Relaxed point defects in Li2SbIn3O8 (P4332)

Each is one defect in a periodic cell, named by the atoms that it adds and removes. Nearby atoms may have rearranged, and its site needn't be the most stable one. Unless it was free, the lattice is the bulk crystal's, which may come from another functional.

Sb in place of one O atom (In24Li16O63Sb9, charge +6, atomic moments summing to 0.7 μB), loosely relaxed in r2SCAN:
112
Lattice="8.9392 8.9392 0 8.9392 0 -8.9392 0 8.9392 -8.9392" pbc="T T T"
Sb 12.322 12.38 -16.752
Li 10.233 10.268 -16.35
Li 15.677 15.681 -15.673
O 8.049 7.843 -14.475
Sb 10.056 7.791 -14.509
O 10.012 9.797 -14.502
In 7.825 10.038 -14.474
In 14.696 12.331 -14.403
In 12.267 14.798 -14.304
O 14.366 14.426 -14.25
Li 8.996 4.561 -13.437
Li 13.366 8.925 -13.334
O 10.04 7.85 -12.514
O 7.977 9.977 -12.358
In 7.864 7.843 -12.264
In 10.127 10.068 -12.332
O 10.247 12.241 -12.257
O 14.442 12.529 -12.304
O 7.591 5.606 -12.226
O 5.623 7.603 -12.234
O 12.511 14.47 -12.247
Sb 14.551 14.559 -12.214
O 12.307 10.166 -12.013
In 12.338 12.333 -12.015
Li 6.829 11.031 -11.279
Li 11.214 6.751 -11.192
Li 15.618 11.072 -11.094
Li 11.091 15.658 -11.119
O 5.628 5.639 -10.235
In 9.984 3.448 -10.142
O 7.734 7.766 -10.115
Sb 3.368 10.035 -10.082
O 10.272 10.11 -10.121
In 10.004 12.285 -10.098
In 7.842 14.595 -10.083
In 7.831 5.644 -10.026
In 5.616 7.836 -10.022
In 14.507 7.807 -10.045
O 12.301 8.039 -9.976
O 14.286 9.997 -9.956
Sb 12.275 10.052 -9.989
Li 5.5 12.68 -10.002
O 9.951 14.425 -9.993
O 9.97 5.542 -9.884
O 3.394 8.087 -9.94
O 5.344 10.08 -9.945
O 12.217 12.064 -9.942
O 7.888 3.408 -9.76
O 7.713 12.334 -9.805
Li 8.992 8.951 -9.007
Li 4.423 4.432 -8.844
O 12.325 10.007 -8
O 3.358 10.231 -8.015
O 10.26 3.402 -7.893
O 5.485 7.905 -7.876
O 14.41 7.851 -7.878
O 9.842 12.348 -7.904
O 7.83 14.297 -7.872
In 10.084 14.559 -7.865
O 7.906 1.378 -7.776
Sb 7.69 3.348 -7.795
O 7.858 5.321 -7.817
O 3.269 5.654 -7.759
In 9.953 5.672 -7.755
In 3.375 7.751 -7.781
In 12.299 7.846 -7.82
In 14.517 9.993 -7.767
Sb 7.901 12.33 -7.824
O 5.758 3.266 -7.742
In 5.643 9.97 -7.73
O 7.73 10.362 -7.749
O 5.477 12.257 -7.73
O 10.133 7.79 -7.58
O 1.182 7.867 -7.607
O 12.186 5.438 -7.541
Li 11.211 11.198 -6.734
Li 6.683 6.688 -6.616
O 7.824 3.311 -5.828
O 7.813 12.306 -5.836
O 1.17 5.804 -5.673
O 5.708 1.195 -5.643
In 3.369 5.572 -5.626
O 10.143 5.888 -5.583
O 3.131 7.783 -5.636
O 8.041 7.921 -5.569
Sb 10.031 7.925 -5.571
O 12.063 7.909 -5.637
O 5.637 10.252 -5.62
In 5.579 3.316 -5.521
O 3.451 3.431 -5.54
O 10.007 9.906 -5.531
In 7.82 10.093 -5.531
O 5.559 5.509 -5.365
Li 4.519 0.073 -4.478
Li 8.938 4.522 -4.454
O 10.024 7.925 -3.572
In 3.32 3.43 -3.45
O 3.587 5.562 -3.407
Sb 5.601 5.632 -3.38
O 7.902 10.026 -3.408
O 1.227 3.317 -3.265
O 5.519 3.588 -3.276
O 7.609 5.655 -3.335
O 5.626 7.625 -3.326
In 7.804 7.866 -3.34
In 10.031 10.11 -3.338
O 3.33 1.293 -3.081
O 5.659 5.632 -1.381
O 7.715 7.774 -1.206
O 1.394 1.263 -1.108
O 3.407 3.229 -0.862
Li 8.831 8.845 -0.088

Sb in place of one Li atom (In24Li15O64Sb9, charge +4), loosely relaxed in r2SCAN:
112
Lattice="8.9392 8.9392 0 8.9392 0 -8.9392 0 8.9392 -8.9392" pbc="T T T"
Sb 8.953 8.949 -17.866
Li 13.432 13.409 -17.803
Li 11.226 11.223 -15.594
Li 15.605 15.566 -15.607
O 8.062 7.881 -14.518
O 9.991 9.816 -14.505
In 14.512 12.288 -14.528
In 12.29 14.511 -14.53
Sb 10.045 7.832 -14.424
In 7.785 10.056 -14.422
O 12.372 12.371 -14.447
O 14.478 14.495 -14.296
Li 13.409 9.015 -13.384
Li 9.017 13.432 -13.41
Li 17.797 13.407 -13.418
Li 13.399 17.797 -13.41
O 10.004 7.867 -12.473
O 7.599 5.633 -12.252
O 7.904 9.975 -12.332
In 10.04 10.096 -12.259
In 12.288 12.289 -12.307
O 14.495 12.521 -12.341
O 12.523 14.477 -12.324
Sb 14.525 14.524 -12.293
O 5.626 7.598 -12.244
In 7.8 7.837 -12.247
O 10.136 12.228 -12.215
O 12.246 10.098 -12.059
Li 11.212 15.605 -11.25
Li 15.566 11.208 -11.214
Li 11.159 6.747 -11.135
Li 6.744 11.157 -11.13
O 5.635 5.626 -10.279
In 10.057 3.456 -10.093
In 7.839 5.63 -10.078
O 7.755 7.754 -10.124
In 14.422 7.811 -10.065
O 10.274 10.106 -10.096
Sb 12.264 10.063 -10.053
O 12.249 12.067 -10.088
In 10.068 12.303 -10.077
In 7.814 14.422 -10.067
O 9.976 5.546 -9.976
In 5.631 7.8 -10.04
O 3.362 8.059 -9.997
O 12.283 8.052 -10.004
Sb 3.455 10.041 -10.043
O 5.405 10.002 -10.011
O 14.293 9.987 -10.007
O 9.94 14.487 -9.972
O 7.882 3.361 -9.816
O 7.877 12.282 -9.828
Li 13.408 13.399 -9.023
Li 8.954 8.953 -8.925
O 3.374 9.988 -8.059
O 12.31 10.015 -8.046
O 7.865 1.182 -7.889
O 9.817 3.373 -7.888
O 7.866 5.406 -7.874
O 5.548 7.902 -7.903
O 14.488 7.907 -7.94
O 9.834 12.308 -7.865
O 7.873 14.293 -7.892
O 5.872 3.243 -7.79
Sb 7.833 3.456 -7.834
In 10.096 5.619 -7.839
In 3.458 7.783 -7.821
In 12.303 7.803 -7.811
O 1.054 7.863 -7.755
In 5.62 10.039 -7.782
In 14.435 10.038 -7.801
O 7.783 10.273 -7.773
O 5.82 12.246 -7.78
Sb 7.826 12.263 -7.816
In 10.079 14.433 -7.839
O 3.244 5.69 -7.74
O 12.23 5.665 -7.742
O 10.106 7.782 -7.604
Li 6.748 6.742 -6.719
Li 11.138 11.136 -6.74
O 7.803 3.238 -5.87
O 7.791 12.248 -5.811
O 5.691 1.197 -5.695
O 1.15 5.87 -5.694
O 3.07 7.803 -5.7
In 5.57 3.342 -5.588
In 3.351 5.57 -5.595
O 10.099 5.819 -5.632
Sb 10.064 7.825 -5.614
O 12.068 7.79 -5.629
O 8.052 7.875 -5.597
O 10.014 9.832 -5.569
O 5.664 10.134 -5.648
In 7.803 10.066 -5.576
O 3.432 3.433 -5.505
O 5.548 5.554 -5.356
O 9.987 7.871 -3.585
In 7.812 7.812 -3.457
In 3.342 3.35 -3.367
O 5.554 3.581 -3.39
O 3.583 5.548 -3.385
Sb 5.585 5.583 -3.353
O 7.905 9.937 -3.392
In 10.037 10.076 -3.443
O 7.604 5.664 -3.269
O 5.669 7.603 -3.274
O 1.198 3.241 -3.246
O 3.243 1.147 -3.065
O 5.664 5.669 -1.335
O 1.185 1.049 -1.074
O 3.239 3.066 -1.134
O 7.86 7.859 -1.08

Sb in place of one Li atom (In24Li15O64Sb9, charge +2), loosely relaxed in r2SCAN:
112
Lattice="8.9392 8.9392 0 8.9392 0 -8.9392 0 8.9392 -8.9392" pbc="T T T"
Li 11.211 11.204 -15.613
Li 15.621 15.596 -15.61
Sb 10.065 7.816 -14.455
O 8.065 7.883 -14.499
O 10.005 9.818 -14.485
In 14.513 12.283 -14.528
In 12.292 14.511 -14.532
In 7.787 10.076 -14.441
O 12.373 12.37 -14.446
O 14.48 14.492 -14.296
Li 13.399 8.957 -13.396
Li 8.964 13.422 -13.417
Li 17.848 13.415 -13.415
Li 13.402 17.843 -13.402
O 10.009 7.864 -12.481
In 7.811 7.835 -12.261
O 7.902 9.978 -12.336
In 10.043 10.087 -12.273
In 12.286 12.289 -12.305
O 14.494 12.521 -12.34
O 12.523 14.477 -12.325
Sb 14.528 14.526 -12.291
O 7.597 5.627 -12.246
O 5.629 7.596 -12.25
O 10.138 12.226 -12.213
O 12.25 10.1 -12.06
Li 11.165 6.73 -11.16
Li 15.596 11.203 -11.199
Li 11.21 15.621 -11.219
Li 6.718 11.166 -11.149
O 5.629 5.629 -10.282
In 10.079 3.438 -10.091
In 7.837 5.614 -10.066
O 7.747 7.747 -10.129
In 14.442 7.792 -10.076
Sb 3.424 10.069 -10.064
O 10.278 10.105 -10.099
Sb 12.273 10.06 -10.055
O 12.249 12.066 -10.089
In 10.067 12.309 -10.072
In 7.801 14.441 -10.083
O 9.979 5.542 -9.977
In 5.614 7.81 -10.043
O 12.287 8.05 -10.007
O 3.378 8.068 -9.996
O 5.398 10.007 -10.015
O 14.289 9.988 -10.01
O 9.945 14.472 -9.963
O 7.885 3.376 -9.812
O 7.873 12.285 -9.828
Li 13.414 13.404 -8.972
Li 8.949 8.948 -8.929
Li 4.484 13.4 -8.917
O 3.394 10.007 -8.062
O 12.313 10.019 -8.047
O 9.82 3.39 -7.873
O 7.863 5.396 -7.869
O 5.539 7.9 -7.9
O 14.47 7.914 -7.933
O 9.833 12.312 -7.859
O 7.868 14.288 -7.888
O 7.763 1.345 -7.768
O 5.828 3.307 -7.781
Sb 7.818 3.421 -7.812
In 10.086 5.603 -7.835
In 3.433 7.79 -7.804
In 12.308 7.805 -7.813
In 5.606 10.041 -7.791
In 14.457 10.058 -7.795
O 7.78 10.275 -7.772
O 5.82 12.249 -7.777
Sb 7.825 12.271 -7.816
In 10.082 14.457 -7.817
O 3.267 5.671 -7.74
O 12.226 5.665 -7.74
O 1.163 7.765 -7.591
O 10.105 7.777 -7.598
Li 6.729 6.717 -6.711
Li 11.152 11.149 -6.727
O 7.787 3.299 -5.823
O 7.79 12.246 -5.811
O 5.667 1.199 -5.67
O 5.666 10.134 -5.652
In 5.564 3.343 -5.591
In 3.35 5.565 -5.597
O 1.16 5.826 -5.629
O 10.103 5.818 -5.626
O 3.115 7.787 -5.639
Sb 10.061 7.823 -5.602
O 12.067 7.787 -5.629
O 8.05 7.871 -5.59
O 10.02 9.83 -5.565
In 7.806 10.063 -5.568
O 3.424 3.425 -5.518
O 5.537 5.549 -5.367
O 9.992 7.869 -3.587
In 3.344 3.35 -3.378
O 5.551 3.572 -3.405
O 3.573 5.538 -3.393
Sb 5.575 5.573 -3.365
In 7.796 7.801 -3.432
O 7.917 9.943 -3.405
In 10.061 10.083 -3.421
O 1.202 3.269 -3.272
O 7.585 5.618 -3.312
O 5.627 7.584 -3.319
O 3.312 1.16 -3.116
O 5.619 5.625 -1.355
O 1.353 1.174 -1.178
O 3.304 3.119 -1.155
O 7.702 7.701 -1.23
Sb 8.926 8.928 -0.016

Sb in place of one Li atom (In24Li15O64Sb9, charge +3, atomic moments summing to 0.8 μB), loosely relaxed in r2SCAN:
112
Lattice="8.9392 8.9392 0 8.9392 0 -8.9392 0 8.9392 -8.9392" pbc="T T T"
Li 13.429 13.408 -17.819
Li 11.218 11.215 -15.602
Li 15.612 15.579 -15.612
O 8.062 7.883 -14.508
O 9.997 9.82 -14.495
In 14.512 12.285 -14.526
In 12.293 14.511 -14.532
Sb 10.053 7.827 -14.447
In 7.786 10.066 -14.429
O 12.371 12.37 -14.447
O 14.48 14.493 -14.298
Li 13.408 8.999 -13.387
Li 9.001 13.429 -13.41
Li 17.81 13.408 -13.415
Li 13.401 17.808 -13.409
O 10.007 7.865 -12.483
In 7.808 7.835 -12.256
O 7.904 9.976 -12.331
In 10.043 10.089 -12.268
In 12.286 12.291 -12.306
O 14.494 12.52 -12.339
O 12.521 14.479 -12.325
Sb 14.525 14.524 -12.294
O 7.596 5.628 -12.25
O 5.628 7.596 -12.249
O 10.137 12.226 -12.215
O 12.251 10.1 -12.06
Li 15.579 11.203 -11.206
Li 11.207 15.612 -11.237
Li 11.161 6.742 -11.146
Li 6.732 11.159 -11.136
O 5.629 5.628 -10.282
In 10.067 3.449 -10.092
In 7.836 5.621 -10.071
O 7.75 7.749 -10.128
In 14.434 7.803 -10.069
Sb 3.431 10.051 -10.05
O 10.277 10.105 -10.099
Sb 12.27 10.064 -10.055
O 12.249 12.068 -10.089
In 10.065 12.304 -10.075
In 7.808 14.434 -10.074
O 9.976 5.547 -9.976
In 5.622 7.807 -10.043
O 3.371 8.06 -9.995
O 12.285 8.053 -10.006
O 5.395 10.005 -10.014
O 14.292 9.989 -10.008
O 9.943 14.477 -9.969
O 7.884 3.37 -9.816
O 7.873 12.284 -9.826
Li 13.409 13.402 -9.01
Sb 0.003 8.941 -8.938
Li 8.951 8.95 -8.928
O 3.385 9.996 -8.057
O 12.311 10.017 -8.047
O 9.821 3.383 -7.881
O 7.865 5.395 -7.872
O 5.548 7.901 -7.902
O 14.477 7.909 -7.936
O 9.832 12.31 -7.862
O 7.872 14.291 -7.889
O 7.817 1.271 -7.827
O 5.852 3.27 -7.786
Sb 7.828 3.43 -7.826
In 10.091 5.61 -7.836
In 3.45 7.785 -7.812
In 12.304 7.803 -7.813
In 5.611 10.041 -7.789
In 14.447 10.046 -7.796
O 7.78 10.275 -7.773
O 5.819 12.25 -7.777
Sb 7.824 12.268 -7.814
In 10.083 14.446 -7.83
O 3.257 5.68 -7.74
O 12.228 5.663 -7.742
O 1.112 7.816 -7.667
O 10.105 7.779 -7.601
Li 6.743 6.731 -6.718
Li 11.143 11.141 -6.735
O 7.795 3.265 -5.849
O 7.79 12.247 -5.809
O 5.68 1.197 -5.681
O 1.154 5.851 -5.666
O 3.09 7.794 -5.673
O 5.663 10.134 -5.65
In 5.568 3.343 -5.59
In 3.35 5.568 -5.595
O 10.102 5.817 -5.627
Sb 10.065 7.823 -5.608
O 12.069 7.788 -5.629
O 8.053 7.872 -5.594
O 10.016 9.831 -5.567
In 7.804 10.063 -5.574
O 3.429 3.429 -5.509
O 5.543 5.552 -5.36
O 9.99 7.87 -3.586
In 3.344 3.349 -3.371
O 5.553 3.578 -3.397
O 3.579 5.543 -3.387
Sb 5.58 5.58 -3.359
In 7.805 7.808 -3.444
O 7.91 9.941 -3.401
In 10.047 10.081 -3.431
O 1.199 3.256 -3.258
O 7.596 5.644 -3.288
O 5.651 7.596 -3.293
O 3.272 1.152 -3.087
O 5.644 5.65 -1.343
O 7.777 7.776 -1.16
O 1.274 1.112 -1.122
O 3.266 3.089 -1.144

Sb in place of one In atom (In23Li16O64Sb9, charge +2), loosely relaxed in r2SCAN:
112
Lattice="8.9392 8.9392 0 8.9392 0 -8.9392 0 8.9392 -8.9392" pbc="T T T"
Li 11.157 11.17 -15.693
Li 15.624 15.672 -15.611
Sb 10.054 7.824 -14.526
O 8.05 7.869 -14.497
O 10.021 9.837 -14.47
In 7.802 10.057 -14.529
In 14.511 12.285 -14.545
In 12.286 14.517 -14.55
O 12.349 12.365 -14.436
O 14.479 14.475 -14.308
Li 8.954 4.483 -13.374
O 10.006 7.857 -12.515
O 7.908 9.978 -12.378
O 7.591 5.616 -12.251
O 5.624 7.585 -12.264
In 7.807 7.824 -12.287
In 10.024 10.034 -12.307
In 12.302 12.305 -12.32
O 14.481 12.511 -12.342
O 12.516 14.466 -12.333
Sb 14.532 14.522 -12.295
O 12.195 10.155 -12.014
O 10.102 12.228 -12.015
Li 6.628 11.104 -11.265
Li 11.279 15.73 -11.279
Li 11.156 6.668 -11.187
Li 15.679 11.206 -11.174
O 5.617 5.628 -10.29
In 10.055 3.367 -10.071
In 7.836 5.597 -10.059
O 7.735 7.742 -10.145
In 14.538 7.835 -10.051
Sb 3.351 10.06 -10.063
O 10.223 10.237 -10.06
In 7.812 14.55 -10.078
O 9.976 5.511 -9.981
In 5.591 7.816 -10.048
O 3.384 8.049 -10.011
O 12.282 8.079 -10.013
O 5.362 10.007 -10.03
Sb 12.29 10.053 -10.025
O 14.267 10.051 -10.025
O 12.082 12.119 -10.04
Sb 10.059 12.269 -10.038
O 10.012 14.247 -9.998
O 8.035 12.274 -9.887
O 7.865 3.39 -9.831
Li 13.37 4.47 -8.975
Li 8.953 0.048 -8.937
Li 4.548 4.565 -8.868
Li 8.855 8.853 -8.867
O 3.402 10.027 -8.054
O 12.324 10.033 -8.047
O 9.889 12.294 -8.009
O 9.825 3.398 -7.859
O 7.853 5.362 -7.869
O 5.509 7.898 -7.903
O 14.437 7.913 -7.924
O 7.916 14.249 -7.926
O 7.77 1.347 -7.791
O 5.809 3.322 -7.774
Sb 7.82 3.357 -7.826
In 10.065 5.583 -7.84
In 3.369 7.828 -7.819
In 12.299 7.796 -7.816
In 5.583 10.034 -7.823
In 14.531 10.053 -7.799
O 7.789 10.282 -7.802
O 5.845 12.26 -7.822
Sb 7.822 12.26 -7.822
In 10.084 14.545 -7.804
O 3.261 5.677 -7.742
O 12.213 5.661 -7.747
O 1.148 7.768 -7.601
O 10.09 7.776 -7.597
Li 6.718 6.696 -6.703
Li 11.253 11.095 -6.621
O 7.784 3.307 -5.815
O 7.829 12.25 -5.847
O 5.66 1.196 -5.663
O 5.673 10.157 -5.683
In 5.575 3.344 -5.585
In 3.361 5.58 -5.589
O 1.164 5.812 -5.624
O 10.098 5.815 -5.622
O 3.118 7.791 -5.63
Sb 10.056 7.823 -5.59
O 12.063 7.785 -5.635
O 8.049 7.873 -5.554
In 7.811 10.054 -5.566
O 3.432 3.439 -5.509
O 10.02 9.831 -5.543
O 5.544 5.56 -5.353
Li 8.831 4.578 -4.555
Li 4.484 8.907 -4.498
Li 13.392 8.937 -4.46
O 10.011 7.857 -3.582
In 3.335 3.353 -3.364
O 5.553 3.584 -3.397
O 3.578 5.546 -3.382
Sb 5.577 5.588 -3.352
O 7.897 9.983 -3.43
O 1.194 3.276 -3.276
O 7.594 5.627 -3.298
O 5.63 7.601 -3.301
In 7.821 7.847 -3.347
In 10.043 10.074 -3.349
O 3.315 1.163 -3.128
O 5.632 5.633 -1.34
O 1.346 1.154 -1.164
O 3.306 3.125 -1.156
O 7.761 7.728 -1.194

Sb in place of one In atom (In23Li16O64Sb9, charge +1, atomic moments summing to 0.7 μB), loosely relaxed in r2SCAN:
112
Lattice="8.9392 8.9392 0 8.9392 0 -8.9392 0 8.9392 -8.9392" pbc="T T T"
Li 11.158 11.168 -15.687
Li 15.631 15.664 -15.615
In 12.286 14.514 -14.551
Sb 10.053 7.824 -14.525
O 8.047 7.869 -14.494
O 10.02 9.837 -14.476
In 7.804 10.058 -14.523
In 14.506 12.282 -14.536
O 12.347 12.366 -14.447
O 14.478 14.48 -14.307
Li 8.946 4.482 -13.384
O 10.007 7.854 -12.513
O 7.904 9.98 -12.376
O 5.625 7.593 -12.261
In 7.811 7.828 -12.283
In 10.031 10.036 -12.308
In 12.302 12.296 -12.326
O 14.485 12.515 -12.337
O 12.517 14.471 -12.335
Sb 14.532 14.528 -12.295
O 7.594 5.62 -12.248
O 12.212 10.138 -12.031
O 10.11 12.227 -12.049
Li 6.64 11.116 -11.251
Li 11.279 15.726 -11.278
Li 11.163 6.678 -11.187
Li 15.669 11.201 -11.173
O 5.619 5.63 -10.286
In 10.054 3.368 -10.073
In 7.836 5.601 -10.059
O 7.741 7.746 -10.138
Sb 3.35 10.06 -10.064
O 10.236 10.213 -10.072
O 12.111 12.11 -10.056
In 7.813 14.554 -10.069
O 9.978 5.511 -9.984
In 5.597 7.82 -10.047
In 14.542 7.828 -10.046
O 3.385 8.049 -10.017
O 12.299 8.061 -10.009
O 5.36 10.01 -10.029
Sb 12.299 10.045 -10.034
O 14.285 10.038 -10.019
Sb 10.059 12.28 -10.049
O 10.006 14.283 -9.998
O 8.009 12.289 -9.88
O 7.865 3.391 -9.833
Li 8.953 0.041 -8.934
Li 4.535 4.548 -8.882
Li 8.868 8.879 -8.873
O 3.396 10.025 -8.056
O 12.333 10.025 -8.044
O 9.88 12.306 -7.987
O 9.827 3.399 -7.861
O 7.854 5.364 -7.869
O 5.509 7.894 -7.903
O 14.445 7.905 -7.914
O 7.901 14.27 -7.911
O 7.774 1.349 -7.788
O 5.811 3.321 -7.775
Sb 7.821 3.358 -7.827
In 10.066 5.586 -7.843
O 12.212 5.66 -7.75
In 3.368 7.821 -7.823
In 12.304 7.796 -7.815
In 5.577 10.032 -7.815
In 14.533 10.047 -7.797
O 7.778 10.277 -7.791
O 5.826 12.255 -7.807
Sb 7.814 12.27 -7.815
In 10.08 14.545 -7.806
O 3.267 5.673 -7.744
O 1.15 7.773 -7.601
O 10.091 7.777 -7.598
Li 6.714 6.698 -6.703
Li 11.241 11.106 -6.644
O 7.783 3.311 -5.815
O 7.813 12.245 -5.828
O 5.661 1.197 -5.659
O 5.664 10.146 -5.672
In 5.571 3.343 -5.587
In 3.359 5.578 -5.594
O 1.164 5.811 -5.621
O 10.096 5.814 -5.625
O 3.121 7.789 -5.633
Sb 10.056 7.823 -5.59
O 12.064 7.784 -5.634
O 8.048 7.868 -5.55
In 7.805 10.049 -5.562
O 3.429 3.434 -5.512
O 10.02 9.831 -5.543
O 5.544 5.557 -5.357
Li 8.833 4.573 -4.553
Li 4.477 8.908 -4.49
Li 13.396 8.937 -4.462
O 10.012 7.858 -3.581
In 3.333 3.354 -3.368
O 5.551 3.582 -3.398
O 3.576 5.544 -3.386
Sb 5.577 5.589 -3.354
O 7.897 9.983 -3.425
In 10.042 10.076 -3.352
O 1.192 3.278 -3.278
O 7.593 5.627 -3.3
O 5.629 7.6 -3.304
In 7.82 7.845 -3.343
O 3.314 1.164 -3.131
O 5.627 5.63 -1.342
O 1.343 1.156 -1.166
O 3.304 3.127 -1.159
O 7.76 7.737 -1.194
Li 4.44 4.464 -0.027

In in place of one O atom (In25Li16O63Sb8, charge +1), loosely relaxed in r2SCAN:
112
Lattice="8.9392 8.9392 0 8.9392 0 -8.9392 0 8.9392 -8.9392" pbc="T T T"
Li 12.489 12.433 -16.666
Li 15.602 15.616 -15.63
In 10.731 10.951 -15.223
Sb 9.997 7.809 -14.489
In 7.654 9.92 -14.493
In 14.581 12.276 -14.47
O 12.405 12.377 -14.541
In 12.282 14.552 -14.487
O 7.809 7.788 -14.434
O 14.443 14.456 -14.251
Li 8.937 4.499 -13.42
O 7.881 9.932 -12.387
In 7.768 7.755 -12.252
O 9.925 7.761 -12.304
In 12.247 12.226 -12.305
O 14.432 12.471 -12.312
O 12.466 14.413 -12.309
O 7.532 5.544 -12.193
O 5.559 7.549 -12.209
In 10.005 9.918 -12.198
O 10.114 12.096 -12.237
Sb 14.476 14.485 -12.239
O 12.218 10.047 -12.066
Li 15.614 11.146 -11.159
Li 6.69 11.166 -11.182
Li 11.145 15.634 -11.154
Li 11.136 6.693 -11.142
O 5.564 5.598 -10.242
In 10.009 3.381 -10.101
O 7.672 7.718 -10.096
In 14.55 7.831 -10.084
O 10.259 10.058 -10.058
O 12.213 12.018 -10.099
In 10.031 12.267 -10.077
In 7.865 14.549 -10.097
In 7.778 5.582 -10.016
In 5.545 7.802 -10.022
O 12.329 8.01 -10.02
O 3.35 8.078 -9.966
O 5.326 10.012 -9.97
Sb 12.267 10.019 -10.045
O 14.277 9.994 -10.023
Sb 3.33 10.07 -10.023
O 9.979 14.402 -10.016
O 9.927 5.499 -9.94
O 7.822 12.317 -9.856
O 7.838 3.354 -9.807
Li 8.923 8.919 -8.933
Li 13.359 13.367 -8.938
Li 8.94 17.807 -8.948
O 12.312 9.965 -8.05
O 3.367 10.121 -7.983
O 9.817 3.393 -7.87
In 12.3 7.731 -7.856
O 5.464 7.881 -7.886
O 14.425 7.85 -7.933
Sb 7.785 12.297 -7.855
O 9.785 12.325 -7.881
O 7.81 14.287 -7.908
O 7.767 1.287 -7.757
O 5.779 3.256 -7.772
Sb 7.769 3.301 -7.812
O 7.818 5.306 -7.83
O 3.252 5.606 -7.751
In 10.006 5.598 -7.812
In 3.326 7.758 -7.796
In 5.593 9.992 -7.771
In 14.48 9.994 -7.809
O 7.746 10.294 -7.794
O 5.728 12.254 -7.776
In 10.05 14.509 -7.849
O 12.189 5.53 -7.723
O 1.149 7.722 -7.696
O 10.1 7.755 -7.6
Li 6.662 6.674 -6.69
Li 11.159 11.158 -6.715
O 7.756 3.208 -5.808
O 7.785 12.254 -5.844
O 5.556 1.17 -5.664
O 12.066 7.776 -5.658
In 5.524 3.31 -5.589
In 3.327 5.559 -5.604
O 1.129 5.807 -5.625
O 10.098 5.811 -5.614
O 3.207 7.722 -5.644
Sb 10.058 7.829 -5.593
O 8.057 7.877 -5.575
O 5.681 10.142 -5.644
In 7.834 10.067 -5.583
O 3.396 3.42 -5.491
O 10.033 9.829 -5.544
O 5.544 5.511 -5.392
Li 8.88 4.436 -4.462
Li 4.475 8.838 -4.492
Li 13.361 8.915 -4.449
O 10.025 7.865 -3.589
O 5.549 3.574 -3.392
O 3.598 5.534 -3.378
Sb 5.603 5.589 -3.406
O 7.609 5.621 -3.35
O 5.65 7.592 -3.357
In 7.828 7.841 -3.368
O 7.911 9.989 -3.442
In 10.049 10.072 -3.35
O 1.204 3.28 -3.274
In 3.341 3.372 -3.349
O 3.315 1.2 -3.08
O 5.675 5.662 -1.407
O 7.75 7.748 -1.232
O 1.335 1.187 -1.15
O 3.303 3.158 -1.044
Li 4.741 4.498 -0.332

In in place of one O atom (In25Li16O63Sb8, charge +3), loosely relaxed in r2SCAN:
112
Lattice="8.9392 8.9392 0 8.9392 0 -8.9392 0 8.9392 -8.9392" pbc="T T T"
Li 10.061 9.977 -16.847
Li 15.673 15.671 -15.679
In 11.517 11.544 -15.268
Sb 10.079 7.847 -14.514
O 8.086 7.941 -14.472
O 10.089 9.928 -14.534
In 7.787 10.098 -14.454
In 14.679 12.37 -14.493
In 12.312 14.696 -14.45
O 14.459 14.499 -14.27
Li 13.412 8.92 -13.334
O 10.039 7.923 -12.526
In 7.849 7.864 -12.25
O 7.942 10.009 -12.341
O 14.48 12.548 -12.347
O 12.531 14.473 -12.321
O 7.607 5.644 -12.221
O 5.644 7.623 -12.229
In 10.066 10.095 -12.238
O 10.229 12.242 -12.243
Sb 14.554 14.572 -12.245
In 12.349 12.325 -12.132
O 12.279 10.151 -12.032
Li 11.209 6.729 -11.166
Li 6.704 11.226 -11.153
Li 15.653 11.139 -11.133
Li 11.115 15.694 -11.144
O 5.635 5.657 -10.255
In 10.091 3.434 -10.082
O 7.756 7.764 -10.115
In 14.481 7.79 -10.066
O 10.299 10.138 -10.075
In 7.799 14.508 -10.085
In 7.854 5.628 -10.016
In 5.623 7.865 -10.011
O 12.299 8.06 -9.985
O 14.305 10 -10.002
Sb 3.351 10.089 -10.039
O 5.339 10.052 -9.953
Sb 12.298 10.066 -10
O 12.264 12.085 -10.011
In 10.064 12.338 -10.047
O 9.957 14.477 -9.997
O 10 5.543 -9.924
O 3.399 8.099 -9.938
O 7.932 3.404 -9.782
O 7.875 12.32 -9.823
Li 4.528 13.426 -8.963
Li 4.475 4.467 -8.886
Li 8.957 8.973 -8.905
O 12.365 10.027 -8.014
O 3.314 10.1 -7.952
O 14.454 7.886 -7.907
O 5.528 7.96 -7.866
O 9.851 12.385 -7.855
O 7.859 14.325 -7.879
In 10.057 14.586 -7.863
O 7.896 1.336 -7.771
O 5.854 3.283 -7.781
O 9.919 3.339 -7.779
Sb 7.838 3.359 -7.791
O 7.912 5.349 -7.829
In 10.08 5.637 -7.797
In 3.42 7.793 -7.781
In 12.313 7.834 -7.796
In 14.562 10.02 -7.802
In 5.616 10.088 -7.782
Sb 7.865 12.317 -7.817
O 3.255 5.686 -7.736
O 7.782 10.317 -7.746
O 5.83 12.299 -7.728
O 12.226 5.638 -7.63
O 10.114 7.802 -7.561
O 1.167 7.912 -7.595
Li 6.714 6.714 -6.655
Li 11.17 11.187 -6.692
O 7.808 3.317 -5.8
O 7.857 12.282 -5.798
O 5.677 1.204 -5.669
O 1.153 5.864 -5.654
In 5.556 3.346 -5.6
In 3.331 5.558 -5.595
O 10.137 5.849 -5.584
O 3.131 7.811 -5.62
O 8.038 7.893 -5.556
Sb 10.043 7.882 -5.561
O 12.062 7.872 -5.597
O 5.62 10.249 -5.636
O 3.42 3.425 -5.516
O 10.006 9.868 -5.498
In 7.815 10.083 -5.548
O 5.519 5.546 -5.376
Li 4.452 0.056 -4.454
Li 0.043 4.492 -4.476
Li 8.903 4.547 -4.456
O 9.981 7.879 -3.555
In 3.337 3.343 -3.382
O 5.537 3.566 -3.413
O 3.553 5.531 -3.396
Sb 5.559 5.573 -3.369
In 7.775 7.819 -3.369
O 7.868 9.976 -3.406
O 1.195 3.273 -3.253
O 7.566 5.613 -3.326
O 5.593 7.581 -3.332
In 10.003 10.078 -3.299
O 3.272 1.163 -3.08
O 5.592 5.612 -1.36
O 7.666 7.694 -1.245
O 3.31 3.142 -1.128
O 1.331 1.182 -1.033
Li 8.651 8.789 -0.161
